Relaxed point defects in SnCNSF (Pnma)

Each is one defect in a periodic cell, named by the atoms that it adds and removes. Nearby atoms may have rearranged, and its site needn't be the most stable one. Unless it was free, the lattice is the bulk crystal's, which may come from another functional.

One interstitial Li atom (C16F16LiN16S16Sn16, atomic moments summing to 0.5 μB), loosely relaxed in r2SCAN+rVV10:
81
Lattice="7.599 -8.5847 0 7.599 8.5847 0 0 0 11.9052" pbc="T T T"
Li 5.217 5.357 0.146
F 8.245 3.194 0.287
F 8.24 7.535 0.282
F 8.204 -5.353 0.402
F 8.195 -1.093 0.419
N 5.23 -5.361 0.521
N 12.846 -1.209 0.457
N 5.225 -1.085 0.516
N 5.242 3.334 0.458
Sn 8.662 5.346 1.168
Sn 8.6 -3.237 1.291
C 4.338 -1.096 1.297
C 11.98 -1.067 1.269
Sn 1.075 1.056 1.261
Sn 8.677 1.051 1.27
C 4.378 3.189 1.27
C 11.94 3.225 1.299
S 3.164 -1.108 2.401
S 10.836 -0.968 2.383
S 3.236 3.094 2.387
S 10.764 3.229 2.401
S 6.948 -5.378 3.601
S 6.951 -1.064 3.602
S 6.948 3.22 3.593
S 6.947 7.514 3.594
C 8.131 -5.378 4.698
C 8.132 -1.078 4.699
C 8.122 3.209 4.699
C 8.121 7.508 4.699
Sn 4.839 -3.232 4.753
Sn 4.841 1.045 4.778
Sn 12.439 1.078 4.773
Sn 4.818 5.35 4.781
N 9.032 -5.382 5.46
N 1.417 -1.085 5.47
N 9.033 -1.087 5.463
N 9.014 3.2 5.472
F 4.423 -1.091 5.665
F 12.023 -1.086 5.66
F 4.424 3.207 5.656
F 12.022 3.215 5.667
F 3.206 -3.227 6.29
F 10.828 -3.227 6.33
F 3.215 1.059 6.31
F 10.816 1.07 6.313
N 6.224 -3.22 6.453
N 6.227 1.065 6.475
N 13.826 1.072 6.478
N 6.225 5.356 6.45
Sn 10.408 -5.388 7.176
C 7.11 -3.229 7.233
Sn 2.792 -1.093 7.187
Sn 10.407 -1.066 7.188
Sn 10.394 3.219 7.192
C 7.105 5.352 7.237
C 7.112 -7.521 7.259
C 7.113 1.064 7.255
S 8.272 -3.238 8.349
S 8.283 -7.518 8.369
S 8.282 1.048 8.367
S 8.256 5.35 8.365
S 4.49 -3.216 9.533
S 12.011 -3.229 9.565
S 4.457 1.044 9.556
S 12.043 1.095 9.563
C 3.288 -3.225 10.604
C 10.795 -3.222 10.624
Sn 14.267 -0.905 10.619
C 3.269 1.072 10.643
C 10.853 1.059 10.649
Sn 6.682 3.042 10.623
Sn 6.586 -5.34 10.732
Sn 6.596 -1.101 10.732
N 9.937 -3.222 11.441
N 9.95 1.026 11.413
N 2.364 1.095 11.405
N 9.973 5.351 11.354
F 6.978 5.349 11.545
F 6.985 -7.516 11.642
F 6.977 1.056 11.648
F 6.985 -3.23 11.672

One interstitial Al atom (AlC16F16N16S16Sn16, charge +3), relaxed in r2SCAN+rVV10:
81
Lattice="7.599 -8.5847 0 7.599 8.5847 0 0 0 11.9052" pbc="T T T"
F 8.309 -5.391 0.181
N 5.147 -1.099 0.342
F 8.059 -1.039 0.396
N 5.334 -5.297 0.467
N 12.752 -1.084 0.646
F 7.868 7.41 0.701
Sn 8.458 0.988 1.132
Sn 1.037 1.093 1.089
Al 6.56 6.293 1.108
Sn 8.587 -3.241 1.213
C 4.304 -1.233 1.151
C 12.038 3.214 1.22
C 11.775 -0.989 1.339
Sn 9.214 4.949 1.333
N 5.465 4.893 1.665
C 4.523 4.201 1.865
S 3.174 -1.375 2.305
S 10.836 3.096 2.319
S 3.289 3.27 2.256
S 10.572 -0.957 2.368
S 6.683 7.293 3.481
S 6.975 -5.506 3.577
S 6.937 -1.033 3.582
S 6.969 3.22 3.703
C 8.08 7.253 4.32
C 8.104 -5.452 4.729
Sn 4.935 -3.295 4.698
C 8.113 -1.092 4.685
Sn 12.28 1.028 4.805
Sn 4.798 1.067 4.782
C 8.17 3.129 4.769
N 1.455 -1.301 4.982
Sn 4.697 5.275 4.975
N 9.014 -1.146 5.448
N 8.956 -5.405 5.545
N 9.091 3.087 5.506
F 4.413 -1.123 5.612
F 12.06 3.135 5.652
F 11.941 -1.142 5.806
F 4.366 3.143 5.84
F 3.211 -3.299 6.19
F 3.075 0.963 6.241
N 6.237 -3.262 6.449
N 13.816 0.974 6.363
F 10.801 1.057 6.417
F 10.731 -3.287 6.527
N 6.173 1.037 6.516
N 6.179 5.3 6.631
Sn 2.689 -1.185 6.916
C 7.007 -7.629 7.231
Sn 10.449 3.227 7.19
Sn 10.285 -5.459 7.288
C 7.101 -3.271 7.252
Sn 10.265 -1.117 7.252
C 6.983 1.214 7.351
C 7.01 5.227 7.462
S 8.23 -3.266 8.403
S 8.074 -7.661 8.451
S 8.081 1.399 8.534
S 8.118 5.171 8.649
S 4.56 -3.141 9.365
S 4.357 0.829 9.415
S 11.976 -3.063 9.483
S 12.035 1.186 9.499
Sn 13.975 -0.638 10.204
Sn 6.706 3.268 10.426
C 3.156 0.752 10.481
Sn 6.692 -5.191 10.556
C 3.531 -3.263 10.592
C 10.848 -3.062 10.634
Sn 6.558 -1.016 10.558
C 10.87 0.962 10.615
N 2.221 0.679 11.206
N 9.986 -3.07 11.442
N 9.969 0.843 11.361
F 6.975 -7.555 11.537
F 7.031 -3.224 11.499
F 6.887 1.14 11.531
N 10.35 5.227 11.474
F 6.917 5.459 11.517
F 8.38 3.237 11.822

One interstitial Al atom (AlC16F16N16S16Sn16, charge +1), loosely relaxed in r2SCAN+rVV10:
81
Lattice="7.599 -8.5847 0 7.599 8.5847 0 0 0 11.9052" pbc="T T T"
F 8.064 -1.126 0.174
F 8.047 -5.325 0.252
N 5.107 -0.971 0.537
N 10.254 5.344 0.491
N 5.108 -5.483 0.587
N 13.258 -1.781 0.714
N 5.627 3.9 0.709
Al 6.91 5.333 0.815
Sn 8.478 1.063 1.011
Sn 8.498 -7.53 1.057
Sn 8.577 -3.223 1.06
C 12.258 -1.435 1.291
C 4.238 -0.797 1.315
C 11.819 2.914 1.341
C 4.63 3.572 1.3
S 10.974 -1.009 2.105
S 3.352 3.167 2.137
S 3.092 -0.586 2.43
S 10.65 2.691 2.432
Sn 9.132 5.343 2.429
S 6.918 -5.363 3.542
S 6.899 -1.067 3.531
S 7.06 3.166 3.626
S 7.069 7.534 3.618
C 8.115 -5.389 4.623
Sn 4.725 -3.221 4.64
C 8.118 -1.058 4.587
Sn 4.841 1.072 4.795
Sn 12.46 1.07 4.796
C 8.138 3.127 4.824
Sn 4.812 5.36 4.793
C 8.143 7.575 4.82
N 9.05 -1.045 5.314
N 9.032 -5.419 5.368
F 4.35 -1.072 5.549
F 11.955 3.203 5.539
F 12.026 -1.121 5.694
N 1.356 -0.981 5.673
N 8.952 3.097 5.674
F 4.418 3.255 5.695
F 10.741 -3.225 6.242
F 3.201 -3.23 6.267
F 3.231 1.068 6.341
F 10.833 1.064 6.323
N 6.108 -3.215 6.352
N 6.206 5.355 6.466
N 6.194 1 6.559
N 13.808 1.15 6.555
Sn 10.314 -1.094 7.119
Sn 10.315 -5.355 7.151
C 6.967 -3.229 7.162
Sn 2.875 -1.095 7.232
Sn 10.489 3.225 7.222
C 7.12 5.351 7.213
C 7.08 -7.525 7.344
C 7.065 1.086 7.348
S 8.101 -3.243 8.308
S 8.318 5.346 8.291
S 8.233 -7.605 8.478
S 8.219 1.162 8.482
S 11.972 -3.198 9.399
S 11.997 0.99 9.424
S 4.373 1.137 9.419
S 4.032 -3.25 9.963
Sn 14.292 -0.896 10.406
Sn 6.663 3.014 10.364
C 10.761 -3.234 10.457
C 10.814 0.947 10.518
C 3.215 1.201 10.54
Sn 6.345 -1.18 10.644
Sn 6.345 -5.299 10.694
F 7.278 5.357 11.026
N 9.834 -3.269 11.193
N 9.901 0.917 11.264
N 2.322 1.247 11.308
C 3.224 -3.243 11.368
F 6.782 -7.515 11.5
F 6.769 1.049 11.452
F 6.787 -3.227 11.653
F 8.211 3.039 11.877
F 8.257 7.677 11.896

One interstitial Al atom (AlC16F16N16S16Sn16, charge -1), loosely relaxed in r2SCAN+rVV10:
81
Lattice="7.599 -8.5847 0 7.599 8.5847 0 0 0 11.9052" pbc="T T T"
F 8.356 7.456 0.032
F 8.449 3.196 0.077
N 5.091 -5.363 0.284
N 13.016 -1.097 0.43
N 5.121 -1.113 0.466
F 7.889 -5.414 0.629
F 8.051 -1.035 0.563
N 5.644 3.918 0.76
Sn 8.69 5.484 1.017
C 12.127 -1.011 1.204
Sn 8.694 1.071 1.208
C 11.915 3.264 1.173
C 4.677 4.415 1.192
C 4.258 -1.118 1.269
Al 10.222 -4.111 1.423
Sn 1.115 1.184 1.515
Sn 7.614 -3.179 1.755
S 10.944 -0.983 2.29
S 3.122 -1.157 2.412
S 10.863 3.318 2.391
S 2.884 2.603 2.618
S 6.955 3.248 3.565
S 6.872 7.374 3.601
S 6.967 -5.504 3.729
S 7.07 -0.837 3.654
Sn 12.333 -3.216 4.746
Sn 4.779 1.191 4.695
C 8.134 3.182 4.66
C 8.077 7.438 4.665
Sn 4.871 -3.197 4.75
C 8.229 -0.944 4.758
Sn 12.42 1.059 4.77
C 8.089 -5.406 4.88
N 1.403 -1.084 5.398
N 9.04 3.138 5.416
N 9.112 -1.066 5.532
F 4.427 -1.08 5.635
F 4.379 3.224 5.647
N 8.914 -5.307 5.713
F 12.022 -1.096 5.669
F 12.054 3.224 5.654
F 3.194 -3.23 6.201
F 3.166 1.075 6.249
F 10.842 1.083 6.328
F 10.831 -3.225 6.389
N 6.178 5.344 6.399
N 6.25 -3.175 6.501
N 13.81 1.037 6.499
N 6.147 1.181 6.525
Sn 2.799 -1.063 7.112
C 7.127 -7.534 7.243
Sn 10.443 -1.054 7.249
Sn 10.393 3.235 7.153
C 7.078 5.302 7.162
C 7.157 -3.157 7.258
C 7.058 1.164 7.276
Sn 2.835 3.201 7.277
S 8.329 -7.518 8.316
S 8.252 5.268 8.259
S 8.334 -3.141 8.356
S 8.262 1.135 8.352
S 4.576 -3.151 9.374
S 11.98 -3.167 9.453
S 11.995 1.182 9.458
S 4.325 0.973 9.6
C 3.469 -3.163 10.544
C 10.825 0.984 10.541
C 10.942 -3.678 10.553
Sn 14.302 -0.937 10.562
Sn 6.696 -5.411 10.698
C 3.172 1.117 10.725
Sn 6.674 3.237 10.74
Sn 6.621 -1.062 10.764
F 7.312 5.348 11.188
N 9.919 0.805 11.282
F 6.92 -7.521 11.412
N 10.208 -4.079 11.4
F 7.094 -3.172 11.412
N 10.247 5.408 11.39
N 2.311 1.26 11.519
F 6.898 1.179 11.828

One interstitial Al atom (AlC16F16N16S16Sn16, atomic moments summing to 0.5 μB), relaxed in r2SCAN+rVV10:
81
Lattice="7.599 -8.5847 0 7.599 8.5847 0 0 0 11.9052" pbc="T T T"
F 8.557 3.101 0.073
F 8.422 7.5 0.127
N 5.092 -5.436 0.362
F 7.926 -5.308 0.53
F 7.999 -1.112 0.483
N 13.083 -1.089 0.503
N 5.144 -1.04 0.492
N 5.736 3.549 0.581
C 4.867 4.199 1.012
Sn 8.673 1.064 1.137
Sn 8.735 5.523 1.099
C 12.155 -1.259 1.201
C 11.884 3.186 1.224
C 4.27 -1.033 1.286
Al 10.552 -3.811 1.385
Sn 8.791 -7.151 1.551
Sn 7.654 -3.184 1.623
S 10.871 -1.554 2.165
S 3.123 -1.046 2.418
S 10.808 3.236 2.419
S 10.275 -5.437 2.814
S 6.921 -0.916 3.61
S 6.976 3.18 3.558
S 6.942 7.452 3.584
S 6.811 -5.472 3.739
C 8.118 -1.003 4.684
Sn 4.747 1.177 4.738
C 8.13 3.169 4.682
C 8.101 7.475 4.699
Sn 4.793 -3.201 4.767
Sn 12.375 1.028 4.765
Sn 4.806 5.279 4.793
C 7.918 -5.418 4.915
N 9.025 -1.08 5.434
N 1.392 -1.084 5.476
N 9.013 3.171 5.466
F 4.362 -1.056 5.608
F 11.972 -1.135 5.635
F 4.4 3.213 5.724
F 11.991 3.187 5.658
N 8.73 -5.378 5.764
F 10.736 -3.264 6.276
F 3.191 -3.234 6.263
F 10.795 1.042 6.311
F 3.132 1.108 6.281
N 6.181 -3.164 6.483
N 13.768 1.007 6.475
N 6.142 1.094 6.475
N 6.177 5.353 6.503
C 7.069 -7.562 7.238
Sn 2.793 -1.054 7.162
Sn 10.366 -1.099 7.181
C 7.046 1.068 7.232
Sn 10.379 3.201 7.181
C 7.112 5.35 7.224
Sn 10.326 -5.365 7.279
C 7.075 -3.165 7.254
S 8.259 -7.534 8.326
S 8.247 1.026 8.312
S 8.33 5.358 8.278
S 8.245 -3.168 8.362
S 12.055 -3.166 9.335
S 4.505 -3.199 9.364
S 12.049 1.047 9.455
S 4.388 1.136 9.63
C 11.028 -3.391 10.526
C 3.454 -3.175 10.583
C 10.902 0.868 10.568
Sn 6.9 3.223 10.591
Sn 6.832 7.664 10.593
Sn 6.578 -5.462 10.657
Sn 6.549 -1.056 10.685
C 3.323 1.352 10.824
N 10.021 0.701 11.34
F 7.348 5.344 11.283
F 7.021 -7.508 11.445
N 10.286 -3.589 11.438
F 6.877 -3.199 11.455
N 10.274 5.432 11.467
F 7.032 1.114 11.607
N 2.525 1.546 11.672

One interstitial Al atom (AlC16F16N16S16Sn16, charge +2, atomic moments summing to 0.5 μB), loosely relaxed in r2SCAN+rVV10:
81
Lattice="7.599 -8.5847 0 7.599 8.5847 0 0 0 11.9052" pbc="T T T"
F 8.216 -5.372 0.117
N 10.373 5.351 0.228
F 8.046 -1.085 0.296
N 5.251 -5.456 0.507
N 5.112 -0.963 0.484
N 12.999 -1.338 0.567
F 7.972 7.398 0.569
Sn 8.444 1.082 1.01
Al 6.881 6.032 0.969
Sn 8.519 -7.477 1.062
Sn 8.601 -3.209 1.119
C 12.006 -1.168 1.225
C 11.944 2.967 1.242
C 4.265 -0.863 1.293
N 5.676 4.681 1.474
C 4.691 4.069 1.727
S 10.758 -1.013 2.186
S 3.391 3.241 2.158
Sn 9.412 5.279 2.157
S 10.745 2.753 2.309
S 3.143 -0.737 2.455
S 6.905 -1.091 3.533
S 6.8 7.442 3.53
S 6.905 -5.402 3.552
S 7.046 3.197 3.683
C 8.074 7.399 4.534
C 8.125 -1.118 4.586
C 8.065 -5.404 4.675
Sn 4.807 -3.264 4.669
Sn 12.325 1.021 4.757
Sn 4.851 1.086 4.8
C 8.149 3.134 4.849
Sn 4.748 5.303 4.887
N 1.408 -1.186 5.256
N 9.063 -1.138 5.307
N 8.944 -5.41 5.463
F 11.929 3.166 5.496
F 4.409 -1.101 5.625
N 8.984 3.12 5.681
F 11.99 -1.152 5.795
F 4.369 3.188 5.758
F 3.196 -3.269 6.25
F 3.126 1.007 6.255
F 10.782 1.048 6.344
N 6.121 -3.328 6.406
F 10.717 -3.273 6.389
N 13.749 1.139 6.427
N 6.177 1.05 6.601
N 6.183 5.283 6.571
Sn 2.76 -1.12 7.057
C 7.002 -7.532 7.235
Sn 10.271 -5.423 7.21
C 6.985 -3.298 7.21
Sn 10.253 -1.121 7.161
Sn 10.506 3.22 7.213
C 7.027 1.182 7.404
C 7.058 5.205 7.356
S 8.122 -7.634 8.396
S 8.123 -3.262 8.352
S 8.173 1.295 8.548
S 8.227 5.149 8.475
S 11.976 -3.04 9.401
S 4.309 0.925 9.42
S 12.043 1.008 9.423
S 4.225 -3.196 9.75
Sn 14.001 -0.745 10.24
Sn 6.763 3.213 10.352
C 10.799 -3.071 10.502
C 3.118 0.846 10.496
C 10.871 0.866 10.542
Sn 6.5 -5.199 10.592
Sn 6.423 -1.059 10.62
C 3.381 -3.218 11.122
N 2.197 0.766 11.236
N 9.897 -3.102 11.264
N 9.968 0.793 11.289
F 7.108 5.378 11.274
F 6.914 -7.573 11.464
F 6.802 1.072 11.462
F 6.878 -3.244 11.605
F 8.358 3.047 11.721
